Relaxed structures: R-3m BaGeF6(01-12) on P3121 Se(10-10)

3 cells of BaGeF6(01-12) on 5 of Se(10-10), with [01-1-1] along [0001]; the film is strained by +4.5% and −1.2% in the plane and −1.4% along its normal. The learned potential PET-MAD placed the film on the substrate, for up to three pairs of terminations. DFT then relaxed up to 6 Å on each side of the interface, with the rest of the substrate held and the rest of the film rigid, and the same atoms of each slab alone.

The interface (18 Ba, 108 F, 18 Ge and 90 Se atoms), relaxed in r2SCAN+rVV10:
234
Lattice="0 5.0312 0 -21.5598 0 0 0 0 56" pbc="T T F"
Se -18.958 4.926 7.583
Se -14.646 4.926 7.583
Se -10.334 4.926 7.583
Se -6.022 4.926 7.583
Se -1.71 4.926 7.583
Se -20.375 1.598 8.362
Se -16.063 1.598 8.362
Se -11.751 1.598 8.362
Se -7.439 1.598 8.362
Se -3.127 1.598 8.362
Se -18.94 3.26 9.278
Se -14.628 3.26 9.278
Se -10.316 3.26 9.278
Se -6.005 3.26 9.278
Se -1.692 3.26 9.278
Se -21.104 5.018 11.463
Se -16.792 5.018 11.463
Se -12.48 5.018 11.463
Se -8.168 5.018 11.463
Se -3.856 5.018 11.463
Se -18.23 1.677 12.307
Se -13.918 1.677 12.307
Se -9.606 1.677 12.307
Se -5.294 1.677 12.307
Se -0.982 1.677 12.307
Se -21.069 3.354 13.158
Se -16.757 3.354 13.158
Se -12.445 3.354 13.158
Se -8.133 3.354 13.158
Se -3.821 3.354 13.158
Se -18.913 0 15.191
Se -14.601 0 15.191
Se -10.289 0 15.191
Se -5.977 0 15.191
Se -1.665 0 15.191
Se -20.386 1.677 16.042
Se -16.074 1.677 16.042
Se -11.762 1.677 16.042
Se -7.45 1.677 16.042
Se -3.138 1.677 16.042
Se -18.913 3.354 16.892
Se -14.601 3.354 16.892
Se -10.289 3.354 16.892
Se -5.977 3.354 16.892
Se -1.665 3.354 16.892
Se -21.069 0 18.925
Se -16.757 0 18.925
Se -12.445 0 18.925
Se -8.133 0 18.925
Se -3.821 0 18.925
Se -18.23 1.677 19.776
Se -13.918 1.677 19.776
Se -9.606 1.677 19.776
Se -5.294 1.677 19.776
Se -0.982 1.677 19.776
Se -21.069 3.354 20.627
Se -16.757 3.354 20.627
Se -12.445 3.354 20.627
Se -8.133 3.354 20.627
Se -3.821 3.354 20.627
Se -18.913 0 22.659
Se -14.601 0 22.659
Se -10.289 0 22.659
Se -5.977 0 22.659
Se -1.665 0 22.659
Se -20.407 1.661 23.508
Se -16.075 1.684 23.503
Se -7.45 1.671 23.529
Se -3.134 1.688 23.504
Se -11.732 1.678 23.555
Se -10.238 3.351 24.348
Se -18.978 3.357 24.365
Se -14.617 3.367 24.37
Se -6.011 3.376 24.38
Se -1.675 3.37 24.373
Se -3.825 0.107 26.308
Se -16.989 0.097 26.423
Se -12.362 4.919 26.445
Se -21.121 0.018 26.612
Se -8.19 0.072 26.633
Se -13.944 1.562 27.033
Se -5.258 1.764 27.229
Se -1.079 1.708 27.342
Se -18.28 1.732 27.536
Se -9.601 1.738 27.577
Se -16.628 3.399 28.008
Se -3.863 3.487 28.023
Se -12.744 3.268 28.114
Se -21.331 3.417 28.321
Se -8.076 3.431 28.309
F -6.193 0.37 29.892
F -20.326 0.551 29.863
F -13.044 0.562 29.89
F -4.661 2.199 30.911
F -14.538 2.339 30.985
F -0.196 2.309 31.047
F -7.347 2.339 31.067
F -19.067 2.4 31.068
F -11.858 2.448 31.109
Ge -6.035 1.161 31.441
Ge -20.374 1.228 31.472
Ge -13.175 1.269 31.48
Ba -16.783 3.813 31.604
Ba -9.604 3.831 31.612
Ba -2.431 3.765 31.575
F -14.414 0.008 32.023
F -4.793 4.937 32.016
F -0.051 4.996 32.032
F -19.108 0.033 32.086
F -11.928 0.072 32.14
F -7.295 0.009 32.169
F -2.459 1.214 32.824
F -16.788 1.25 32.818
F -9.614 1.259 32.82
F -5.931 1.865 33.107
F -20.401 1.861 33.168
F -13.264 1.909 33.17
F -1.176 3.059 33.948
F -18.032 3.082 33.973
F -15.566 3.1 33.972
F -10.828 3.1 33.987
F -8.348 3.063 33.969
F -3.643 3.087 33.967
Ge -16.79 1.887 34.514
Ge -9.602 1.883 34.516
Ge -2.417 1.876 34.514
Ba -20.388 4.388 34.476
Ba -13.198 4.404 34.481
Ba -6.009 4.387 34.48
F -18.031 0.692 35.03
F -15.558 0.68 35.026
F -10.86 0.707 35.043
F -8.376 0.668 35.035
F -3.677 0.709 35.05
F -1.19 0.665 35.03
F -20.419 1.872 35.897
F -13.233 1.872 35.897
F -6.046 1.872 35.897
F -16.773 2.557 36.173
F -9.586 2.557 36.173
F -2.4 2.557 36.173
F -19.146 3.767 36.985
F -14.442 3.751 36.997
F -11.96 3.767 36.985
F -7.256 3.751 36.997
F -4.773 3.767 36.985
F -0.069 3.751 36.997
Ba -16.799 0.057 37.553
Ba -9.612 0.057 37.553
Ba -2.426 0.057 37.553
Ge -20.394 2.571 37.554
Ge -13.207 2.571 37.554
Ge -6.021 2.571 37.554
F -19.155 1.395 38.113
F -14.452 1.372 38.124
F -11.968 1.395 38.113
F -7.265 1.372 38.124
F -4.781 1.395 38.113
F -0.079 1.372 38.124
F -16.826 2.584 38.934
F -9.639 2.584 38.934
F -2.453 2.584 38.934
F -20.366 3.269 39.21
F -13.179 3.269 39.21
F -5.993 3.269 39.21
F -18.036 4.462 40.034
F -15.553 4.479 40.022
F -10.849 4.462 40.034
F -8.366 4.479 40.022
F -3.662 4.462 40.034
F -1.179 4.479 40.022
Ba -20.392 0.768 40.589
Ba -13.205 0.768 40.589
Ba -6.019 0.768 40.589
Ge -16.8 3.283 40.591
Ge -9.614 3.283 40.591
Ge -2.427 3.283 40.591
F -15.561 2.107 41.15
F -8.375 2.107 41.15
F -1.188 2.107 41.15
F -18.045 2.083 41.161
F -10.859 2.083 41.161
F -3.672 2.083 41.161
F -20.419 3.296 41.971
F -13.233 3.296 41.971
F -6.046 3.296 41.971
F -16.773 3.981 42.247
F -9.586 3.981 42.247
F -2.4 3.981 42.247
F -19.133 0.113 43.091
F -11.947 0.113 43.091
F -4.76 0.113 43.091
F -14.424 0.172 43.114
F -7.237 0.172 43.114
F -0.051 0.172 43.114
Ge -20.394 3.978 43.622
Ge -13.207 3.978 43.622
Ge -6.021 3.978 43.622
Ba -16.8 1.451 43.7
Ba -9.613 1.451 43.7
Ba -2.427 1.451 43.7
F -19.182 2.749 44.164
F -11.995 2.749 44.164
F -4.809 2.749 44.164
F -14.465 2.811 44.187
F -7.279 2.811 44.187
F -0.092 2.811 44.187
F -16.839 3.956 45.094
F -9.653 3.956 45.094
F -2.466 3.956 45.094
F -20.363 4.627 45.314
F -13.177 4.627 45.314
F -5.99 4.627 45.314
F -15.535 0.801 46.104
F -8.349 0.801 46.104
F -1.162 0.801 46.104
F -18.036 0.85 46.138
F -10.849 0.85 46.138
F -3.663 0.85 46.138
Ba -20.395 2.071 46.539
Ba -13.209 2.071 46.539
Ba -6.022 2.071 46.539
Ge -16.801 4.639 46.778
Ge -9.615 4.639 46.778
Ge -2.428 4.639 46.778
F -15.454 3.506 47.193
F -8.267 3.506 47.193
F -1.081 3.506 47.193
F -18.18 3.56 47.232
F -10.994 3.56 47.232
F -3.807 3.56 47.232
F -16.761 0.379 48.331
F -9.574 0.379 48.331
F -2.388 0.379 48.331

The strained slab of R-3m BaGeF6(01-12) alone (18 Ba, 108 F and 18 Ge atoms), relaxed in r2SCAN+rVV10:
144
Lattice="0 5.0312 0 -21.5598 0 0 0 0 32" pbc="T T F"
F -13.248 0.445 6.771
F -6.056 0.45 6.769
F -20.428 0.453 6.768
F -19.024 2.299 7.888
F -14.553 2.341 7.926
F -11.837 2.3 7.894
F -7.366 2.343 7.922
F -4.651 2.299 7.89
F -0.181 2.342 7.921
Ge -20.395 1.211 8.329
Ge -13.208 1.21 8.329
Ge -6.021 1.211 8.328
Ba -16.801 3.771 8.555
Ba -9.613 3.772 8.555
Ba -2.428 3.772 8.555
F -14.47 0.009 8.992
F -7.282 0.01 8.994
F -0.098 0.011 8.994
F -19.16 4.997 8.961
F -11.972 4.997 8.963
F -4.787 4.998 8.962
F -16.829 1.219 9.758
F -9.644 1.22 9.759
F -2.461 1.22 9.759
F -20.362 1.881 10.018
F -13.177 1.881 10.017
F -5.988 1.88 10.018
F -15.549 3.042 10.89
F -8.361 3.042 10.889
F -1.178 3.047 10.891
F -18.02 3.095 10.913
F -10.834 3.094 10.912
F -3.647 3.093 10.912
Ba -20.395 4.394 11.377
Ba -13.208 4.394 11.377
Ba -6.021 4.393 11.378
Ge -16.802 1.868 11.451
Ge -9.615 1.869 11.451
Ge -2.428 1.868 11.451
F -1.208 0.647 11.956
F -18.063 0.7 11.977
F -15.579 0.651 11.957
F -10.875 0.7 11.976
F -8.393 0.65 11.957
F -3.689 0.7 11.977
F -20.426 1.864 12.825
F -13.239 1.864 12.825
F -6.053 1.864 12.825
F -16.779 2.549 13.101
F -9.593 2.549 13.101
F -2.406 2.549 13.101
F -14.449 3.743 13.924
F -7.262 3.743 13.924
F -0.076 3.743 13.924
F -19.153 3.759 13.912
F -11.966 3.759 13.912
F -4.779 3.759 13.912
Ba -16.805 0.048 14.48
Ba -9.619 0.048 14.48
Ba -2.432 0.048 14.48
Ge -20.4 2.563 14.481
Ge -13.214 2.563 14.481
Ge -6.027 2.563 14.481
F -19.161 1.387 15.041
F -11.975 1.387 15.041
F -4.788 1.387 15.041
F -14.459 1.364 15.052
F -7.272 1.364 15.052
F -0.086 1.364 15.052
F -16.833 2.576 15.862
F -9.646 2.576 15.862
F -2.459 2.576 15.862
F -20.373 3.261 16.138
F -13.186 3.261 16.138
F -6 3.261 16.138
F -15.559 4.471 16.949
F -8.373 4.471 16.949
F -1.186 4.471 16.949
F -18.042 4.455 16.961
F -10.856 4.455 16.961
F -3.669 4.455 16.961
Ba -20.399 0.76 17.517
Ba -13.212 0.76 17.517
Ba -6.025 0.76 17.517
Ge -16.807 3.275 17.518
Ge -9.62 3.275 17.518
Ge -2.434 3.275 17.518
F -18.052 2.075 18.089
F -15.568 2.099 18.078
F -10.865 2.075 18.089
F -8.381 2.099 18.078
F -3.679 2.075 18.089
F -1.195 2.099 18.078
F -20.426 3.288 18.899
F -13.239 3.288 18.899
F -6.053 3.288 18.899
F -16.779 3.973 19.175
F -9.593 3.973 19.175
F -2.406 3.973 19.175
F -19.14 0.105 20.019
F -11.953 0.105 20.019
F -4.767 0.105 20.019
F -14.431 0.164 20.042
F -7.244 0.164 20.042
F -0.057 0.164 20.042
Ge -20.4 3.97 20.549
Ge -13.214 3.97 20.549
Ge -6.027 3.97 20.549
Ba -16.806 1.443 20.627
Ba -9.62 1.443 20.627
Ba -2.433 1.443 20.627
F -19.189 2.741 21.091
F -12.002 2.741 21.091
F -4.816 2.741 21.091
F -14.472 2.803 21.114
F -7.285 2.803 21.114
F -0.098 2.803 21.114
F -16.846 3.948 22.021
F -9.659 3.948 22.021
F -2.473 3.948 22.021
F -20.37 4.619 22.241
F -13.183 4.619 22.241
F -5.997 4.619 22.241
F -15.542 0.793 23.031
F -8.355 0.793 23.031
F -1.169 0.793 23.031
F -18.042 0.842 23.065
F -10.856 0.842 23.065
F -3.669 0.842 23.065
Ba -20.402 2.063 23.467
Ba -13.215 2.063 23.467
Ba -6.029 2.063 23.467
Ge -16.808 4.631 23.705
Ge -9.621 4.631 23.705
Ge -2.435 4.631 23.705
F -15.46 3.498 24.121
F -8.274 3.498 24.121
F -1.087 3.498 24.121
F -18.187 3.552 24.16
F -11 3.552 24.16
F -3.814 3.552 24.16
F -16.768 0.371 25.259
F -9.581 0.371 25.259
F -2.394 0.371 25.259
